Relaxed structures: P63/mmc GaS(0001) on Fm-3m MgO(100)

5 cells of GaS(0001) on 6 of MgO(100), with [1-100] along [011]; the film is strained by −0.8% and −4.5% in the plane and +1.8% along its normal. The learned potential PET-MAD placed the film on the substrate, for up to three pairs of terminations. DFT then relaxed up to 6 Å on each side of the interface, with the rest of the substrate held and the rest of the film rigid, and the same atoms of each slab alone.

The interface (30 Ga, 54 Mg, 54 O and 30 S atoms), relaxed in r2SCAN+rVV10:
168
Lattice="-5.9181 0 0 -2.9591 -8.8772 0 0 0 53.76" pbc="T T F"
O -7.4 -7.398 6.826
O -4.441 -7.398 6.826
Mg -5.921 -5.918 6.842
Mg -2.962 -5.918 6.842
O -4.441 -4.439 6.826
O -1.482 -4.439 6.826
Mg -5.921 -2.959 6.842
Mg -2.962 -2.959 6.842
O -4.441 -1.48 6.826
O -1.482 -1.48 6.826
Mg -2.962 0 6.842
Mg -0.003 0 6.842
Mg -7.4 -7.398 8.93
Mg -4.441 -7.398 8.93
O -5.921 -5.919 8.949
O -2.962 -5.919 8.949
Mg -4.441 -4.439 8.93
Mg -1.482 -4.439 8.93
O -5.921 -2.96 8.949
O -2.962 -2.96 8.949
Mg -4.441 -1.48 8.93
Mg -1.482 -1.48 8.93
O -2.962 -0.001 8.949
O -0.003 -0.001 8.949
O -7.399 -7.398 11.042
O -4.44 -7.398 11.042
Mg -5.92 -5.918 11.025
Mg -2.961 -5.918 11.025
O -4.44 -4.439 11.042
O -1.481 -4.439 11.042
Mg -5.92 -2.959 11.025
Mg -2.961 -2.959 11.025
O -4.44 -1.48 11.042
O -1.481 -1.48 11.042
Mg -2.961 0 11.025
Mg -0.002 0 11.025
Mg -7.398 -7.398 13.125
Mg -4.439 -7.398 13.125
O -5.918 -5.918 13.125
O -2.959 -5.918 13.125
Mg -4.439 -4.439 13.125
Mg -1.48 -4.439 13.125
O -5.918 -2.959 13.125
O -2.959 -2.959 13.125
Mg -4.439 -1.48 13.125
Mg -1.48 -1.48 13.125
O -2.959 0 13.125
O 0 0 13.125
O -7.398 -7.398 15.217
O -4.439 -7.398 15.217
Mg -5.918 -5.918 15.217
Mg -2.959 -5.918 15.217
O -4.439 -4.439 15.217
O -1.48 -4.439 15.217
Mg -5.918 -2.959 15.217
Mg -2.959 -2.959 15.217
O -4.439 -1.48 15.217
O -1.48 -1.48 15.217
Mg -2.959 0 15.217
Mg 0 0 15.217
Mg -7.398 -7.398 17.31
Mg -4.439 -7.398 17.31
O -5.918 -5.918 17.31
O -2.959 -5.918 17.31
Mg -4.439 -4.439 17.31
Mg -1.48 -4.439 17.31
O -5.918 -2.959 17.31
O -2.959 -2.959 17.31
Mg -4.439 -1.48 17.31
Mg -1.48 -1.48 17.31
O -2.959 0 17.31
O 0 0 17.31
O -7.398 -7.398 19.409
O -4.439 -7.398 19.409
Mg -5.918 -5.918 19.41
Mg -2.959 -5.918 19.41
O -4.439 -4.439 19.409
O -1.48 -4.439 19.409
Mg -5.918 -2.959 19.41
Mg -2.959 -2.959 19.41
O -4.439 -1.48 19.409
O -1.479 -1.48 19.409
Mg -2.959 0 19.41
Mg 0 0 19.41
Mg -7.401 -7.397 21.514
Mg -4.436 -7.397 21.514
O -5.918 -5.919 21.506
O -2.959 -5.917 21.507
Mg -4.439 -4.439 21.514
Mg -1.48 -4.439 21.514
O -5.918 -2.96 21.507
O -2.959 -2.958 21.506
Mg -4.442 -1.48 21.514
Mg -1.477 -1.48 21.514
O -2.959 0 21.505
O 0 0 21.506
O -7.399 -7.398 23.629
O -4.438 -7.398 23.629
Mg -5.919 -5.922 23.59
Mg -2.959 -5.915 23.603
O -4.439 -4.439 23.631
O -1.48 -4.438 23.631
Mg -5.918 -2.962 23.603
Mg -2.96 -2.955 23.59
O -4.44 -1.479 23.629
O -1.478 -1.479 23.629
Mg -2.96 0 23.582
Mg 0 0 23.608
S -5.899 -7.1 26.626
S -2.936 -5.339 26.619
S -5.895 -3.544 26.619
S -2.939 -1.784 26.626
S -5.891 -0.003 26.615
Ga -7.894 -7.106 27.741
Ga -4.932 -5.327 27.737
Ga -1.973 -3.556 27.737
Ga -4.935 -1.778 27.741
Ga -1.969 -0.003 27.734
Ga -7.9 -7.106 30.173
Ga -4.939 -5.327 30.172
Ga -1.98 -3.557 30.172
Ga -4.941 -1.777 30.173
Ga -1.98 -0.003 30.171
S -5.899 -7.105 31.288
S -2.94 -5.33 31.288
S -5.899 -3.554 31.288
S -2.94 -1.779 31.288
S -5.899 -0.003 31.288
S -7.908 -7.104 34.488
S -4.949 -5.329 34.488
S -1.99 -3.553 34.488
S -4.949 -1.778 34.488
S -1.99 -0.002 34.488
Ga -5.908 -7.103 35.606
Ga -2.949 -5.328 35.606
Ga -5.908 -3.553 35.606
Ga -2.949 -1.777 35.606
Ga -5.908 -0.002 35.606
Ga -8.864 -8.874 38.043
Ga -5.905 -7.099 38.043
Ga -2.946 -5.324 38.043
Ga -5.905 -3.548 38.043
Ga -2.946 -1.773 38.043
S -4.945 -8.874 39.162
S -7.904 -7.098 39.162
S -4.945 -5.323 39.162
S -1.986 -3.547 39.162
S -4.945 -1.772 39.162
S -8.857 -8.875 42.358
S -5.898 -7.1 42.358
S -2.939 -5.324 42.358
S -5.898 -3.549 42.358
S -2.939 -1.773 42.358
Ga -4.937 -8.876 43.471
Ga -7.896 -7.1 43.471
Ga -4.937 -5.325 43.471
Ga -1.978 -3.549 43.471
Ga -4.937 -1.774 43.471
Ga -4.945 -8.876 45.91
Ga -7.904 -7.1 45.91
Ga -4.944 -5.325 45.91
Ga -1.986 -3.549 45.91
Ga -4.944 -1.774 45.91
S -8.864 -8.875 47.029
S -5.905 -7.099 47.029
S -2.946 -5.324 47.029
S -5.905 -3.548 47.029
S -2.946 -1.773 47.029

The strained slab of P63/mmc GaS(0001) alone (30 Ga and 30 S atoms), relaxed in r2SCAN+rVV10:
60
Lattice="-5.9181 0 0 -2.9591 -8.8772 0 0 0 33.6" pbc="T T F"
S -5.903 -7.109 6.593
S -2.943 -5.333 6.593
S -5.903 -3.558 6.594
S -2.944 -1.782 6.594
S -5.903 -0.007 6.593
Ga -7.901 -7.109 7.714
Ga -4.942 -5.334 7.714
Ga -1.984 -3.558 7.714
Ga -4.943 -1.783 7.714
Ga -1.984 -0.006 7.714
Ga -7.896 -7.108 10.152
Ga -4.936 -5.333 10.152
Ga -1.977 -3.558 10.152
Ga -4.936 -1.782 10.152
Ga -1.977 -0.007 10.152
S -5.896 -7.107 11.266
S -2.937 -5.332 11.266
S -5.896 -3.557 11.266
S -2.937 -1.781 11.266
S -5.896 -0.006 11.266
S -7.905 -7.107 14.466
S -4.946 -5.331 14.466
S -1.987 -3.556 14.466
S -4.946 -1.78 14.466
S -1.987 -0.005 14.466
Ga -5.905 -7.106 15.584
Ga -2.946 -5.33 15.584
Ga -5.905 -3.555 15.584
Ga -2.946 -1.78 15.584
Ga -5.905 -0.004 15.584
Ga -5.902 -7.101 18.021
Ga -2.943 -5.326 18.021
Ga -5.902 -3.55 18.021
Ga -2.943 -1.775 18.021
Ga -5.902 0 18.021
S -4.942 -8.876 19.14
S -7.901 -7.101 19.14
S -4.942 -5.325 19.14
S -1.983 -3.55 19.14
S -4.942 -1.774 19.14
S -5.895 -7.102 22.336
S -2.936 -5.327 22.336
S -5.895 -3.551 22.336
S -2.936 -1.776 22.336
S -5.895 -0.001 22.336
Ga -7.893 -7.102 23.449
Ga -4.934 -5.327 23.449
Ga -1.975 -3.552 23.449
Ga -4.934 -1.776 23.449
Ga -1.975 -0.001 23.449
Ga -7.901 -7.103 25.888
Ga -4.942 -5.327 25.888
Ga -1.983 -3.552 25.888
Ga -4.942 -1.776 25.888
Ga -1.983 -0.001 25.888
S -5.902 -7.102 27.007
S -2.943 -5.326 27.007
S -5.902 -3.551 27.007
S -2.943 -1.775 27.007
S -5.902 0 27.007
